Relaxed surfaces of Na2ThCl2I4 (P42/mnm)

Miller indices refer to the conventional cell with roughly a = 7.0 Å, c = 13.7 Å. A slab's termination, or an adsorbate's site, needn't be the most stable one. Unless it was free, the lattice is the bulk crystal's, which may come from another functional.

A (001) slab (4 Cl, 8 I, 4 Na and 2 Th atoms), relaxed in r2SCAN+rVV10 with the first 6 atoms held:
18
Lattice="7.067 0 0 0 7.067 0 0 0 26.9538" pbc="T T F"
Na 0 0 11.954
I 2.095 2.095 12.373
I 4.972 4.972 12.373
I 5.628 1.439 14.581
I 1.439 5.628 14.581
Na 3.533 3.533 15
I 2.072 2.072 7.806
I 4.995 4.995 7.806
Na 0 0 8.473
Cl 5.464 1.603 10.137
Th 3.533 3.533 10.066
Cl 1.603 5.464 10.137
Cl 1.931 1.931 16.817
Cl 5.136 5.136 16.817
Th 0 0 16.887
Na 3.533 3.533 18.481
I 5.606 1.461 19.147
I 1.461 5.606 19.147

A (211) slab (16 Cl, 32 I, 16 Na and 8 Th atoms), relaxed in r2SCAN+rVV10 with the first 34 atoms held:
72
Lattice="15.2744 0 0 6.5394 14.3857 0 0 0 29.8915" pbc="T T F"
Na 15.291 1.728 12.291
I 12.586 6.045 12.262
Na 10.923 8.921 12.291
Cl 10.015 11.7 12.567
I 8.994 3.884 12.727
Cl 17.652 11.859 12.848
I 16.631 4.206 13.299
Th 15.274 6.943 13.407
Th 10.907 14.136 13.407
I 13.917 9.681 13.515
Cl 12.897 2.028 13.965
I 6.28 10.003 14.086
Cl 5.26 2.187 14.247
Na 4.351 4.965 14.522
Na 15.258 12.158 14.522
I 17.963 7.842 14.552
I 1.679 0.266 14.768
I 10.326 8.164 15.124
I 9.316 0.588 15.339
Na 7.654 3.464 15.369
Na 18.56 10.657 15.369
Cl 6.745 6.243 15.645
I 12.264 12.813 15.805
Cl 14.382 6.402 15.926
I 19.901 13.135 16.377
Th 12.005 1.486 16.485
Th 7.637 8.679 16.485
I 10.648 4.223 16.593
Cl 16.166 10.957 17.043
I 3.01 4.546 17.164
Cl 8.529 11.115 17.324
I 14.693 2.385 17.63
Na 11.988 6.701 17.6
Na 7.621 13.894 17.6
I 6.272 6.544 7.888
Cl 19.433 12.34 7.881
I 10.607 5.006 8.858
I 15.713 11.573 9.217
Cl 7.266 2.89 9.278
Na 8.274 0.368 9.427
Na 3.392 6.773 9.696
I 11.252 0.867 9.996
Th 7.899 5.318 10.141
Th 18.506 12.207 10.268
I 4.572 9.443 10.482
I 3.167 1.084 10.944
Cl 16.229 7.33 10.956
Cl 8.632 7.843 11.076
Na 7.527 10.501 11.334
I 21.253 13.264 11.368
I 5.196 5.36 11.695
Na 11.681 3.216 11.776
I 13.627 13.698 12.033
I 4.917 9.118 17.859
Na 15.599 5.213 18.116
I 6.809 3.069 18.197
I 12.566 9.551 18.523
Na 11.017 12.315 18.558
Cl 3.373 0.587 18.816
Cl 11.05 1.1 18.936
I 8.838 7.346 18.948
I 13.972 13.372 19.409
Th 15.313 10.608 19.624
Th 4.106 3.111 19.75
I 16.027 7.563 19.895
Na 8.612 1.656 20.195
Na 3.731 8.062 20.464
Cl 4.739 5.54 20.614
I 18.106 11.242 20.674
I 16.672 3.424 21.034
I 5.733 1.885 22.004
Cl 14.386 10.476 22.01

A (102) slab (12 Cl, 24 I, 12 Na and 6 Th atoms), relaxed in r2SCAN+rVV10 with the first 32 atoms held:
54
Lattice="7.067 0 0 0 19.5738 0 0 0 33.1281" pbc="T T F"
I 5.628 6.751 12.245
I 2.095 16.064 12.699
Th 0 9.368 12.897
I 4.972 2.672 13.096
I 1.439 11.985 13.55
Na 3.533 5.528 13.997
Cl 5.462 17.996 14.008
Na 0 0.87 14.242
Cl 1.928 7.976 14.231
I 4.972 13.986 14.69
I 1.439 3.725 15.143
Th 3.533 16.603 15.342
I 5.628 9.907 15.54
I 2.095 19.221 15.994
Na 0 12.763 16.441
Cl 5.139 5.657 16.452
Na 3.533 8.105 16.687
Cl 1.605 15.211 16.676
I 5.628 1.648 17.134
I 2.095 10.961 17.588
Th 0 4.265 17.786
I 4.972 17.143 17.985
I 1.439 6.882 18.438
Na 3.533 0.425 18.886
Cl 5.462 12.893 18.897
Cl 1.928 2.873 19.12
Na 0 15.34 19.131
I 4.972 8.883 19.579
I 1.439 18.196 20.032
Th 3.533 11.5 20.231
I 5.628 4.804 20.429
I 2.095 14.118 20.883
I 1.25 1.397 8.328
Cl 4.936 3.006 8.86
I 4.606 18.699 9.965
I 1.656 9.111 10.417
Th 3.237 1.832 10.48
Na 6.385 4.281 10.637
I 2.213 4.72 11.054
Cl 5.226 10.766 11.572
Na 6.974 17.968 11.65
Na 3.8 12.918 12.019
Cl 1.502 0.531 12.132
Cl 5.035 0.764 20.996
Na 0.266 7.95 21.109
Na 3.441 2.9 21.479
Cl 1.693 10.102 21.556
I 5.746 16.148 22.075
Na 2.852 16.587 22.491
Th 6.77 19.036 22.648
I 5.19 11.758 22.711
I 1.072 2.169 23.163
Cl 1.402 17.863 24.268
I 4.784 19.471 24.8

A (110) slab (12 Cl, 24 I, 12 Na and 6 Th atoms), relaxed in r2SCAN+rVV10 with the first 24 atoms held:
54
Lattice="9.9942 0 0 0 13.5412 0 0 0 31.0678" pbc="T T F"
I 4.997 4.489 12.571
I 4.997 9.052 12.571
Cl 4.997 0 12.807
Cl 0 0 13.264
I 0 4.489 13.499
I 0 9.052 13.499
Th 4.997 0 15.534
Na 0 1.863 15.534
I 2.962 2.282 15.534
I 7.032 2.282 15.534
Na 4.997 4.908 15.534
Th 0 6.771 15.534
Cl 2.727 6.771 15.534
Cl 7.267 6.771 15.534
Na 4.997 8.633 15.534
I 2.962 11.26 15.534
I 7.032 11.26 15.534
Na 0 11.679 15.534
I 0 4.489 17.569
I 0 9.052 17.569
Cl 0 0 17.804
Cl 4.997 0 18.261
I 4.997 4.489 18.496
I 4.997 9.052 18.496
Cl 0 0 7.967
I 4.997 4.543 8.383
I 4.997 8.998 8.383
Cl 2.227 6.771 10.443
Th 4.997 6.771 10.408
Cl 7.767 6.771 10.443
Th 0 0 10.527
I 2.042 2.319 10.478
I 7.952 2.319 10.478
Na 0 4.842 10.455
Na 0 8.699 10.455
I 2.042 11.222 10.478
I 7.952 11.222 10.478
Na 4.997 2.061 10.838
Na 4.997 11.48 10.838
Na 4.997 2.061 20.23
Na 4.997 11.48 20.23
Th 0 0 20.54
I 2.042 2.319 20.59
I 7.952 2.319 20.59
Na 0 4.842 20.612
Cl 2.227 6.771 20.625
Cl 7.767 6.771 20.625
Na 0 8.699 20.612
I 2.042 11.222 20.59
I 7.952 11.222 20.59
Th 4.997 6.771 20.66
I 4.997 4.543 22.685
I 4.997 8.998 22.685
Cl 0 0 23.101

A (112) slab (12 Cl, 24 I, 12 Na and 6 Th atoms), relaxed in r2SCAN+rVV10 with the first 20 atoms held:
54
Lattice="9.9942 0 0 0 16.83 0 0 0 29.6451" pbc="T T F"
Cl 4.997 9.547 12.629
Cl 0 9.276 12.996
I 2.962 6.092 13.468
I 7.032 6.092 13.468
Na 0 6.429 13.716
Na 0 14.844 13.716
I 0 3.108 13.794
I 4.997 2.557 14.54
Th 4.997 7.928 14.823
Cl 2.27 16.343 14.823
Th 4.997 16.343 14.823
Cl 7.724 16.343 14.823
I 4.997 13.299 15.105
Na 0 1.011 15.929
Na 0 9.426 15.929
I 0 12.748 15.851
I 2.962 9.763 16.177
I 7.032 9.763 16.177
Cl 0 6.579 16.649
Cl 4.997 6.308 17.017
I 0 2.86 7.666
Na 0 7.359 8.22
Cl 0 11.993 8.498
I 2.335 8.996 9.54
I 7.659 8.996 9.54
Th 0 2.652 10.673
Cl 2.661 2.909 10.681
Cl 7.333 2.909 10.681
I 0 5.781 10.695
Th 0 10.783 10.755
Na 4.997 7.467 10.928
I 0 16.463 11.011
Na 4.997 2.04 11.451
I 4.997 15.844 11.782
I 2.025 12.722 12.004
I 7.969 12.722 12.004
Na 4.997 12.291 12.16
Na 4.997 3.564 17.485
I 2.025 3.133 17.641
I 7.969 3.133 17.641
I 4.997 0.011 17.863
Na 4.997 13.815 18.194
I 0 16.222 18.634
Na 4.997 8.388 18.717
Th 0 5.072 18.89
I 0 10.074 18.95
Cl 2.661 12.946 18.964
Cl 7.333 12.946 18.964
Th 0 13.203 18.972
I 2.335 6.859 20.105
I 7.659 6.859 20.105
Cl 0 3.862 21.147
Na 0 8.496 21.426
I 0 12.995 21.979

A (213) slab (16 Cl, 32 I, 16 Na and 8 Th atoms), relaxed in r2SCAN+rVV10 with the first 36 atoms held:
72
Lattice="15.8023 0 0 -3.1605 16.5306 0 0 0 29.1664" pbc="T T F"
I 14.572 3.938 12.536
I 8.251 9.489 12.507
Cl 2.154 15.022 12.582
Cl 11.78 6.922 12.819
I 2.224 1.56 12.988
I 5.384 12.54 13.016
Na 1.58 4.819 13.063
Na 0 13.084 13.063
Th 6.321 7.251 13.289
Th 4.741 15.516 13.289
Na 12.642 1.418 13.515
Na 11.062 9.683 13.515
I 7.258 1.962 13.561
I 10.418 12.942 13.59
Cl 0.862 7.58 13.759
I -1.93 10.564 14.042
Cl 7.328 16.011 13.995
I 4.391 5.013 14.07
I 8.251 5.751 15.124
I 1.93 11.302 15.096
Cl 14.796 0.304 15.171
Cl 5.459 8.735 15.408
I 11.705 3.373 15.577
I -0.937 14.353 15.605
Na 11.062 6.631 15.652
Na 9.481 14.897 15.652
Th 1.58 0.798 15.878
Th 0 9.064 15.878
Na 6.321 3.23 16.104
Na 4.741 11.496 16.104
I 0.937 3.774 16.15
I 4.097 14.754 16.179
Cl 10.344 9.393 16.348
Cl 4.167 1.293 16.584
I 7.551 12.376 16.631
I 13.872 6.826 16.659
I 12.63 13.798 7.787
Na 12.606 8.989 8.25
Cl 13.551 4.235 8.628
I 10.533 6.878 8.925
Cl 9.071 13.358 9.587
I -0.941 7.689 9.979
I 5.428 16.181 10.373
I 11.819 10.656 10.574
Th 11.514 13.783 10.557
Th 12.641 5.466 10.681
Na 7.796 2.932 10.758
I 13.949 0.149 10.983
Cl 7.134 5.675 11.325
I 10.739 3.183 11.41
I 4.17 8.471 11.439
Cl -1.86 14.106 11.565
Na 1.19 9.127 11.682
Na 8.004 12.514 11.782
Na 14.119 3.801 17.384
Na 5.131 7.188 17.485
Cl 8.181 2.208 17.602
I 2.151 7.843 17.728
Cl -0.813 10.64 17.841
I 11.385 13.132 17.756
I 8.175 16.166 18.183
Na -1.475 13.383 18.409
Th 9.482 10.848 18.485
Th 10.609 2.531 18.609
I 10.304 5.658 18.593
I 0.893 0.134 18.793
I 7.262 8.626 19.188
Cl 13.052 2.957 19.579
I 11.59 9.437 20.242
Cl 8.573 12.079 20.539
Na 9.517 7.325 20.917
I 9.493 2.517 21.379

A (210) slab (16 Cl, 32 I, 16 Na and 8 Th atoms), relaxed in r2SCAN+rVV10 with the first 36 atoms held:
72
Lattice="13.5412 0 0 0 15.8023 0 0 0 31.1987" pbc="T T F"
Cl 6.771 4.167 12.839
I 2.282 4.391 12.914
I 11.26 4.391 12.914
Cl 0 11.78 12.984
I 4.489 11.705 13.207
I 9.052 11.705 13.207
Th 0 6.321 13.557
Na 4.908 6.321 13.557
Na 8.633 6.321 13.557
I 4.489 0.937 13.907
I 9.052 0.937 13.907
Cl 0 0.862 14.131
I 2.282 8.251 14.201
I 11.26 8.251 14.201
Cl 6.771 8.475 14.275
Na 1.863 11.062 15.138
Th 6.771 11.062 15.138
Na 11.679 11.062 15.138
Cl 6.771 13.648 16
Cl 0 5.459 16.144
I 2.282 13.872 16.074
I 11.26 13.872 16.074
I 4.489 5.384 16.368
I 9.052 5.384 16.368
Th 0 0 16.718
Na 4.908 0 16.718
Na 8.633 0 16.718
I 4.489 10.418 17.068
I 9.052 10.418 17.068
Cl 0 10.344 17.291
I 2.282 1.93 17.361
I 11.26 1.93 17.361
Cl 6.771 2.154 17.436
Na 1.863 4.741 18.298
Th 6.771 4.741 18.298
Na 11.679 4.741 18.298
Cl 0 12.892 7.798
I 4.546 2.242 9.938
I 8.996 2.242 9.938
I 2.506 10.573 9.868
I 11.035 10.573 9.868
Th 0 12.27 10.281
Na 4.498 13.122 10.513
Na 9.043 13.122 10.513
I 1.99 14.695 10.737
I 11.552 14.695 10.737
Cl 6.771 14.768 11.017
Cl 0 7.16 11.132
Th 6.771 1.612 11.864
Na 2.062 1.469 12.233
Na 11.479 1.469 12.233
I 2.34 7.566 19.072
I 11.201 7.566 19.072
Cl 6.771 7.354 19.21
I 4.731 14.231 19.256
I 8.81 14.231 19.256
Cl 0 15.037 19.383
Th 0 9.421 19.868
Na 4.833 9.402 19.986
Na 8.709 9.402 19.986
I 4.53 4.048 20.261
I 9.011 4.048 20.261
I 2.241 11.328 20.775
I 11.3 11.328 20.775
Cl 6.771 11.174 20.993
Na 2.322 14.392 21.003
Na 11.22 14.392 21.003
Th 6.771 13.935 21.604
Cl 6.771 0.679 21.815
Cl 0 8.277 22.165
I 4.336 13.72 23.445
I 9.205 13.72 23.445
